Relaxed structures: I4/mmm Tb2O2Te(103) on Pm-3m BaSnO3(110)

3 cells of Tb2O2Te(103) on 4 of BaSnO3(110), with [33-1] along [1-12]; the film is strained by −0.8% and −3.6% in the plane and +2.3% along its normal. The learned potential PET-MAD placed the film on the substrate, for up to three pairs of terminations. DFT then relaxed up to 6 Å on each side of the interface, with the rest of the substrate held and the rest of the film rigid, and the same atoms of each slab alone.

The interface (28 Ba, 132 O, 28 Sn, 48 Tb and 24 Te atoms), relaxed in r2SCAN+rVV10:
260
Lattice="8.2465 5.8312 0 -8.2465 5.8312 0 0 0 57.6" pbc="T T F"
O -6.184 4.471 7.159
O -2.061 4.471 7.159
O 2.063 4.471 7.159
O 6.186 4.47 7.159
Ba -4.122 5.684 8.167
Ba 0.001 5.684 8.167
Ba 4.124 5.684 8.167
Ba 0.001 11.515 8.167
O 0.001 2.621 8.311
O -4.122 8.452 8.311
O 0.001 8.452 8.311
O 4.124 8.452 8.311
Sn -2.06 2.974 8.408
Sn 2.063 2.974 8.408
Sn -2.06 8.805 8.408
Sn 2.063 8.805 8.408
O -6.185 7.136 9.606
O -2.061 7.136 9.606
O 2.062 7.136 9.606
O 6.185 7.136 9.606
O -2.065 4.23 9.979
O 2.058 4.23 9.979
O -2.065 10.061 9.979
O 2.058 10.061 9.979
O -0.001 0.017 11.238
Sn -6.185 5.826 11.242
O -4.124 5.848 11.238
Sn -2.062 5.826 11.242
O -0.001 5.848 11.238
Sn 2.061 5.826 11.242
O 4.123 5.848 11.238
Sn 6.184 5.826 11.242
Ba -0.002 2.889 11.289
Ba -4.126 8.72 11.289
Ba -0.003 8.72 11.289
Ba 4.121 8.72 11.289
O -2.062 1.458 12.711
O 2.062 1.458 12.711
O -6.185 4.373 12.711
O -2.062 4.373 12.711
O 2.062 4.373 12.711
O 6.185 4.373 12.711
O -2.062 7.289 12.711
O 2.062 7.289 12.711
Ba 0 0 14.169
O -4.123 2.916 14.169
Sn -2.062 2.916 14.169
O 0 2.916 14.169
Sn 2.062 2.916 14.169
O 4.123 2.916 14.169
Ba -4.123 5.831 14.169
Ba 0 5.831 14.169
Ba 4.123 5.831 14.169
Sn -2.062 8.747 14.169
O 0 8.747 14.169
Sn 2.062 8.747 14.169
O -2.062 1.458 15.627
O 2.062 1.458 15.627
O -6.185 4.373 15.627
O -2.062 4.373 15.627
O 2.062 4.373 15.627
O 6.185 4.373 15.627
O -2.062 7.289 15.627
O 2.062 7.289 15.627
O 0 0 17.084
Ba -4.123 2.916 17.084
Ba 0 2.916 17.084
Ba 4.123 2.916 17.084
Sn -6.185 5.831 17.084
O -4.123 5.831 17.084
Sn -2.062 5.831 17.084
O 0 5.831 17.084
Sn 2.062 5.831 17.084
O 4.123 5.831 17.084
Sn 6.185 5.831 17.084
Ba 0 8.747 17.084
O -2.062 1.458 18.542
O 2.062 1.458 18.542
O -6.185 4.373 18.542
O -2.062 4.373 18.542
O 2.062 4.373 18.542
O 6.185 4.373 18.542
O -2.062 7.289 18.542
O 2.062 7.289 18.542
Ba 0 0 20
O -4.123 2.916 20
Sn -2.062 2.916 20
O 0 2.916 20
Sn 2.062 2.916 20
O 4.123 2.916 20
Ba -4.123 5.831 20
Ba 0 5.831 20
Ba 4.123 5.831 20
Sn -2.062 8.747 20
O 0 8.747 20
Sn 2.062 8.747 20
O -2.062 1.458 21.458
O 2.062 1.458 21.458
O -6.185 4.373 21.458
O -2.062 4.373 21.458
O 2.062 4.373 21.458
O 6.185 4.373 21.458
O -2.062 7.289 21.458
O 2.062 7.289 21.458
Ba 0.02 8.744 22.836
Ba 4.049 2.905 22.928
Sn -6.195 5.843 22.904
O -4.123 5.847 22.91
Sn -2.061 5.82 22.887
O 4.123 5.801 22.93
Sn 6.192 5.847 22.916
O 0.009 5.867 22.938
Ba 4.144 8.717 22.883
O -0.007 11.647 22.883
Ba 0.03 2.873 22.996
Sn 2.063 5.796 22.951
O -2.086 4.29 24.21
O -1.97 10.185 24.289
O 2.084 10.178 24.321
O 1.996 4.296 24.401
O -6.266 7.204 24.409
O -2.096 7.136 24.477
O 2.157 7.174 24.505
O 6.225 7.202 24.519
O 0.053 8.506 25.637
O -4.042 8.72 25.688
Sn -1.996 8.742 25.656
Sn 2.083 8.781 25.732
Sn -2.14 3.123 25.824
Ba -4.24 5.956 25.789
O 4.142 8.519 25.793
Ba 4.228 5.705 25.895
Ba 0.039 5.767 25.887
Ba 0.016 11.64 25.9
O -0.171 2.817 25.97
Sn 2.058 3.001 26.105
O -2.202 4.807 26.982
O 2.121 4.802 27.202
O -1.906 9.926 27.179
O 2.094 10.002 27.273
O -3.6 7.216 28.434
O 4.623 5.499 28.674
O -3.554 3.201 28.793
Tb -2.759 9.261 29.047
Tb -2.707 5.216 29.07
Tb 2.527 5.283 29.355
Tb -5.583 7.261 29.442
Te -0.126 7.266 29.398
Tb 2.58 9.247 29.363
Te -0.114 3.247 29.587
Te -0.109 11.363 29.569
Tb 5.379 7.241 29.698
O 3.448 3.378 30.093
O -4.777 5.314 30.115
O 3.255 7.253 30.21
O 2.044 5.294 31.65
O -6.103 7.263 31.642
O 2.042 9.23 31.632
Tb 2.92 3.392 32.318
Tb -5.325 5.3 32.321
Tb 0.031 1.435 32.397
Tb -0.035 5.295 32.376
Te 5.536 5.33 32.445
Te -2.687 7.263 32.419
Tb 2.829 7.26 32.358
Tb -0.036 9.222 32.373
Te -2.718 3.34 32.474
O 0.754 7.264 33.131
O 0.826 3.371 33.164
O -7.427 5.319 33.155
O -0.517 1.432 34.587
O -0.517 5.319 34.587
O -0.518 9.207 34.587
Tb 0.279 3.359 35.333
Tb -2.611 5.346 35.302
Te 2.956 5.322 35.317
Tb 0.279 7.246 35.333
Te -5.291 7.266 35.317
Tb 5.636 7.289 35.302
Tb -2.611 9.233 35.302
Te 2.956 9.209 35.317
Tb 0.279 11.134 35.333
O -1.814 3.385 36.049
O 6.433 5.329 36.049
O -1.814 7.273 36.049
O -3.111 5.319 37.5
O 5.136 7.263 37.5
O -3.111 9.207 37.5
Te 0.362 1.435 38.23
Tb -2.314 3.359 38.246
Tb 3.042 3.402 38.216
Tb -5.204 5.346 38.216
Te 0.362 5.322 38.23
Tb 5.933 5.303 38.246
Tb -2.314 7.246 38.246
Tb 3.042 7.289 38.216
Te 0.363 9.209 38.23
O -4.407 3.385 38.963
O 3.839 5.329 38.963
O -4.407 7.273 38.963
O 2.542 3.376 40.413
O -5.704 5.319 40.413
O 2.542 7.263 40.413
Tb 0.449 3.402 41.129
Te -2.231 5.322 41.144
Tb 0.449 7.289 41.129
Te 6.016 7.266 41.144
Te -2.231 9.209 41.144
Tb 0.449 11.177 41.129
Tb 3.339 5.303 41.16
Tb -4.907 7.246 41.16
Tb 3.339 9.19 41.16
O 1.246 1.442 41.876
O 1.246 5.329 41.876
O 1.246 9.217 41.876
O -0.051 3.376 43.327
O -0.051 7.263 43.327
O -0.051 11.15 43.327
Tb -2.144 3.402 44.042
Tb 6.102 5.346 44.042
Tb -2.144 7.289 44.042
Tb 0.746 1.415 44.073
Te 3.422 3.378 44.057
Te -4.824 5.322 44.057
Tb 0.746 5.303 44.073
Te 3.422 7.266 44.057
Tb 0.746 9.19 44.073
O -1.348 1.442 44.789
O -1.347 5.329 44.789
O -1.347 9.217 44.789
O -2.653 3.39 46.205
O 5.594 5.333 46.205
O -2.653 7.277 46.205
Tb -4.76 3.39 46.857
Tb 3.486 5.334 46.857
Tb -4.76 7.278 46.857
Tb -1.846 1.446 46.976
Te 0.807 3.385 46.965
Te -7.44 5.328 46.965
Tb -1.846 5.333 46.976
Te 0.807 7.272 46.965
Tb -1.846 9.22 46.976
O 4.265 3.39 47.59
O -3.981 5.334 47.59
O 4.265 7.278 47.59
O 3.003 5.335 49.064
O -5.244 7.279 49.064
O 3.003 9.223 49.064
Tb 3.832 3.392 49.722
Tb -4.414 5.335 49.722
Tb 3.832 7.279 49.722
Tb 0.961 1.453 49.847
Tb 0.961 5.34 49.847
Tb 0.961 9.227 49.847
Te -1.785 3.402 49.866
Te 6.462 5.345 49.866
Te -1.785 7.289 49.866
O 1.766 3.392 50.555
O -6.481 5.336 50.555
O 1.766 7.28 50.555

The strained slab of I4/mmm Tb2O2Te(103) alone (48 O, 48 Tb and 24 Te atoms), relaxed in r2SCAN+rVV10:
120
Lattice="8.2465 5.8312 0 -8.2465 5.8312 0 0 0 35.84" pbc="T T F"
O -3.683 3.242 6.994
O 4.564 5.186 6.994
O -3.683 7.13 6.994
Te -0.115 3.242 7.693
Tb -2.868 5.187 7.706
Te -0.115 7.13 7.692
Tb 5.379 7.13 7.706
Tb -2.868 9.074 7.706
Te -0.116 11.017 7.694
Tb 2.486 5.186 7.828
Tb -5.76 7.13 7.828
Tb 2.486 9.073 7.828
O 3.332 3.242 8.507
O -4.915 5.186 8.507
O 3.332 7.129 8.507
O 2.068 5.185 9.979
O -6.178 7.129 9.979
O 2.068 9.073 9.979
Tb -0.073 1.297 10.606
Te -2.724 3.24 10.612
Tb -0.073 5.185 10.606
Te 5.522 5.184 10.613
Te -2.724 7.128 10.612
Tb -0.073 9.072 10.606
Tb 2.861 3.242 10.723
Tb -5.385 5.185 10.723
Tb 2.861 7.129 10.723
O 0.741 3.241 11.386
O 0.741 7.129 11.386
O 0.741 11.016 11.386
O -0.562 1.301 12.82
O -0.562 5.189 12.82
O -0.562 9.076 12.82
Tb -2.656 5.215 13.536
Tb 5.591 7.159 13.536
Tb -2.656 9.102 13.536
Tb 0.234 3.228 13.567
Te 2.911 5.191 13.551
Te -5.335 7.135 13.551
Tb 0.235 7.116 13.567
Te 2.911 9.079 13.551
Tb 0.235 11.003 13.567
O -1.859 3.255 14.283
O 6.388 5.199 14.283
O -1.859 7.142 14.283
O -3.156 5.189 15.733
O 5.091 7.132 15.733
O -3.156 9.076 15.733
Tb 2.998 3.271 16.449
Tb -5.249 5.215 16.449
Tb 2.998 7.159 16.449
Te 0.318 1.304 16.464
Tb -2.359 3.228 16.48
Te 0.318 5.191 16.464
Tb 5.888 5.172 16.48
Tb -2.359 7.116 16.48
Te 0.318 9.079 16.464
O -4.452 3.255 17.196
O 3.794 5.199 17.196
O -4.452 7.142 17.196
O 2.498 3.245 18.647
O -5.749 5.189 18.647
O 2.498 7.132 18.647
Tb 0.404 3.271 19.362
Te -2.276 5.191 19.377
Tb 3.294 5.172 19.393
Tb -4.952 7.116 19.393
Te 5.971 7.135 19.377
Tb 0.404 7.159 19.362
Te -2.276 9.079 19.377
Tb 3.294 9.059 19.393
Tb 0.404 11.046 19.362
O 1.201 1.311 20.109
O 1.201 5.199 20.109
O 1.201 9.086 20.109
O -0.096 3.245 21.56
O -0.096 7.132 21.56
O -0.096 11.02 21.56
Tb 0.701 1.284 22.306
Te 3.378 3.247 22.29
Tb -2.189 3.271 22.276
Te -4.869 5.191 22.29
Tb 0.701 5.172 22.306
Tb 6.057 5.215 22.276
Te 3.378 7.135 22.29
Tb -2.189 7.159 22.276
Tb 0.701 9.059 22.306
O -1.392 1.311 23.023
O -1.392 5.199 23.023
O -1.392 9.086 23.023
O -2.698 3.259 24.438
O 5.549 5.202 24.438
O -2.698 7.146 24.438
Tb 3.441 5.203 25.091
Tb -4.805 7.147 25.091
Tb 3.441 9.091 25.091
Te 0.762 3.254 25.198
Tb -1.891 5.202 25.21
Te 0.762 7.141 25.198
Tb 6.356 7.146 25.21
Tb -1.891 9.09 25.21
Te 0.762 11.029 25.198
O 4.221 3.26 25.823
O -4.026 5.203 25.823
O 4.221 7.147 25.823
O 2.958 5.204 27.298
O -5.288 7.148 27.298
O 2.958 9.092 27.298
Tb 3.788 3.261 27.955
Tb -4.459 5.205 27.955
Tb 3.788 7.148 27.955
Tb 0.916 1.322 28.081
Te -1.829 3.271 28.099
Tb 0.916 5.209 28.081
Te 6.417 5.215 28.099
Te -1.829 7.158 28.099
Tb 0.916 9.097 28.081
O 1.721 3.261 28.788
O -6.525 5.205 28.788
O 1.721 7.149 28.788
